Relaxed point defects in FeTi6N4 (Cmcm)

Each is one defect in a periodic cell, named by the atoms that it adds and removes. Nearby atoms may have rearranged, and its site needn't be the most stable one. Unless it was free, the lattice is the bulk crystal's, which may come from another functional.

One Ti vacancy (Fe10N40Ti59, net moment 4.5 μB), relaxed in r2SCAN:
109
Lattice="-7.4711 -5.0579 0 7.4711 -5.0579 0 0 0 15.7827" pbc="T T T"
Ti -4.481 -5.063 0.008
Ti 1.495 -5.05 0.032
Ti 4.479 -5.057 0.01
Ti -1.485 -5.048 0.018
N -1.488 -8.72 0.636
N 1.495 -8.727 0.64
N -2.996 -3.664 0.635
N -0.002 -3.651 0.648
N 2.998 -3.66 0.632
Ti 1.48 -2.249 1.221
Ti -2.977 -7.326 1.299
Ti 0.011 -7.317 1.309
Ti 2.975 -7.317 1.304
Ti -1.486 -2.267 1.324
N -4.5 -6.034 1.932
N -1.481 -5.967 1.926
N 4.475 -5.976 1.927
N 0.009 -0.963 1.944
N 1.498 -5.953 1.953
Ti -5.987 -4.649 2.44
Ti -3.034 -4.635 2.439
Ti 6.01 -4.628 2.435
Ti -0.017 -4.612 2.466
Ti 3.029 -4.598 2.466
Fe 0.009 -8.455 3.945
Ti -4.511 -6.774 3.945
Ti -1.504 -6.627 3.945
Ti 1.511 -6.646 3.945
Ti 4.446 -6.631 3.945
Fe -4.498 -3.425 3.945
Fe -1.529 -3.385 3.945
Fe 4.536 -3.414 3.945
Fe -0.011 -1.52 3.945
Ti -0.017 -4.612 5.425
Ti 3.029 -4.598 5.425
Ti -5.987 -4.649 5.45
Ti -3.034 -4.635 5.452
Ti 6.01 -4.628 5.456
N 1.498 -5.953 5.938
N 0.009 -0.963 5.946
N -4.5 -6.034 5.958
N -1.481 -5.967 5.964
N 4.475 -5.976 5.963
Ti -2.977 -7.326 6.592
Ti 0.011 -7.317 6.581
Ti 2.975 -7.317 6.587
Ti -1.486 -2.267 6.567
Ti 1.48 -2.249 6.67
N -0.002 -3.651 7.243
N -1.488 -8.72 7.255
N 1.495 -8.727 7.251
N -2.996 -3.664 7.255
N 2.998 -3.66 7.259
Ti -0.004 -10.102 7.897
Ti -4.481 -5.063 7.883
Ti 1.495 -5.05 7.859
Ti 4.479 -5.057 7.881
Ti -1.485 -5.048 7.872
N -2.985 -6.453 8.507
N 2.986 -6.451 8.499
N 0.005 -6.449 8.497
N -1.495 -1.397 8.501
N 1.494 -1.396 8.52
Ti -1.491 -7.85 9.16
Ti 1.497 -7.845 9.162
Ti -2.99 -2.793 9.156
Ti -0.008 -2.794 9.166
Ti 2.993 -2.796 9.167
N 0 -9.182 9.792
N -4.48 -4.121 9.793
N -1.497 -4.123 9.795
N 1.495 -4.125 9.79
N 4.485 -4.124 9.797
Ti -5.974 -5.498 10.322
Ti -2.982 -5.497 10.318
Ti 0.003 -5.5 10.317
Ti 2.986 -5.5 10.316
Ti 5.973 -5.5 10.323
Ti -0.001 -8.54 11.837
Fe -4.482 -6.713 11.837
Fe -1.491 -6.708 11.837
Fe 1.494 -6.707 11.837
Fe 4.484 -6.709 11.837
Ti -4.479 -3.48 11.837
Ti -1.492 -3.483 11.837
Ti 1.494 -3.484 11.837
Ti 4.483 -3.484 11.837
Fe -0.001 -1.652 11.837
Ti -5.974 -5.498 13.351
Ti -2.982 -5.497 13.355
Ti 0.003 -5.5 13.356
Ti 2.986 -5.5 13.357
Ti 5.973 -5.5 13.351
N 0 -9.182 13.881
N -4.48 -4.121 13.88
N -1.497 -4.123 13.878
N 1.495 -4.125 13.884
N 4.485 -4.124 13.876
Ti -1.491 -7.85 14.513
Ti 1.497 -7.845 14.511
Ti -2.99 -2.793 14.517
Ti -0.008 -2.794 14.508
Ti 2.993 -2.796 14.507
N -2.985 -6.453 15.166
N 2.986 -6.451 15.174
N 0.005 -6.449 15.177
N -1.495 -1.397 15.172
N 1.494 -1.396 15.153
Ti -0.004 -10.102 15.776

One N vacancy (Fe10N39Ti60), relaxed in r2SCAN:
109
Lattice="-7.4711 -5.0579 0 7.4711 -5.0579 0 0 0 15.7827" pbc="T T T"
Ti -4.484 -5.056 -0.001
Ti -1.493 -5.058 -0.001
Ti 1.493 -5.058 -0.001
Ti 4.484 -5.056 -0.001
Ti 0 0 0.004
N -1.495 -8.718 0.628
N 1.495 -8.718 0.628
N -2.988 -3.66 0.624
N 0 -3.66 0.623
N 2.988 -3.66 0.624
Ti -2.988 -7.324 1.284
Ti 0 -7.324 1.274
Ti 2.988 -7.324 1.284
Ti -1.494 -2.266 1.283
Ti 1.494 -2.266 1.283
N -4.485 -5.994 1.91
N -1.494 -5.994 1.909
N 1.494 -5.994 1.909
N 4.485 -5.994 1.91
N 0 -0.935 1.913
Ti -5.974 -4.62 2.433
Ti -2.991 -4.616 2.429
Ti 0 -4.614 2.431
Ti 2.991 -4.616 2.429
Ti 5.974 -4.62 2.433
Ti -4.48 -6.641 3.949
Ti -1.503 -6.629 3.938
Ti 1.503 -6.629 3.938
Ti 4.48 -6.641 3.949
Fe -4.484 -3.414 3.941
Fe -1.491 -3.414 3.944
Fe 1.491 -3.414 3.944
Fe 4.484 -3.414 3.941
Ti 0 -1.579 3.942
Fe 0 -8.451 3.984
Ti -2.994 -4.615 5.445
Ti 2.994 -4.615 5.445
Ti -5.97 -4.637 5.457
Ti 0 -4.63 5.471
Ti 5.97 -4.637 5.457
N -4.477 -5.999 5.982
N -1.49 -6.003 5.993
N 1.49 -6.003 5.993
N 4.477 -5.999 5.982
N 0 -0.939 5.983
Ti 0 -7.372 6.481
Ti -2.98 -7.332 6.617
Ti 2.98 -7.332 6.617
Ti -1.485 -2.283 6.615
Ti 1.485 -2.283 6.615
N -1.484 -8.718 7.27
N 1.484 -8.718 7.27
N -2.992 -3.655 7.269
N 0 -3.661 7.266
N 2.992 -3.655 7.269
Ti 0 -10.095 7.892
Ti -4.466 -5.079 7.893
Ti 4.466 -5.079 7.893
Ti -1.542 -5 7.868
Ti 1.542 -5 7.868
N -2.964 -6.461 8.518
N 2.964 -6.461 8.518
N -1.488 -1.397 8.515
N 1.488 -1.397 8.515
Ti -1.551 -7.879 9.209
Ti 1.551 -7.879 9.209
Ti -2.996 -2.77 9.174
Ti 0 -2.807 9.177
Ti 2.996 -2.77 9.174
N 0 -9.159 9.796
N -4.492 -4.127 9.8
N -1.492 -4.121 9.801
N 1.492 -4.121 9.801
N 4.492 -4.127 9.8
Ti -5.976 -5.505 10.327
Ti -2.97 -5.491 10.312
Ti 2.97 -5.491 10.312
Ti 5.976 -5.505 10.327
Ti 0 -5.469 10.396
Ti 0 -8.535 11.823
Fe -4.48 -6.706 11.845
Fe -1.493 -6.705 11.814
Fe 1.493 -6.705 11.814
Fe 4.48 -6.706 11.845
Ti -1.495 -3.475 11.837
Ti 1.495 -3.475 11.837
Fe 0 -1.643 11.843
Ti -4.482 -3.483 11.854
Ti 4.482 -3.483 11.854
Ti -5.98 -5.496 13.352
Ti -2.99 -5.5 13.351
Ti 0 -5.495 13.356
Ti 2.99 -5.5 13.351
Ti 5.98 -5.496 13.352
N 0 -9.177 13.872
N -4.483 -4.121 13.874
N -1.494 -4.12 13.87
N 1.494 -4.12 13.87
N 4.483 -4.121 13.874
Ti -1.49 -7.849 14.506
Ti 1.49 -7.849 14.506
Ti -2.987 -2.79 14.499
Ti 0 -2.787 14.501
Ti 2.987 -2.79 14.499
N -2.99 -6.454 15.159
N 0 -6.454 15.158
N 2.99 -6.454 15.159
N -1.494 -1.396 15.159
N 1.494 -1.396 15.159
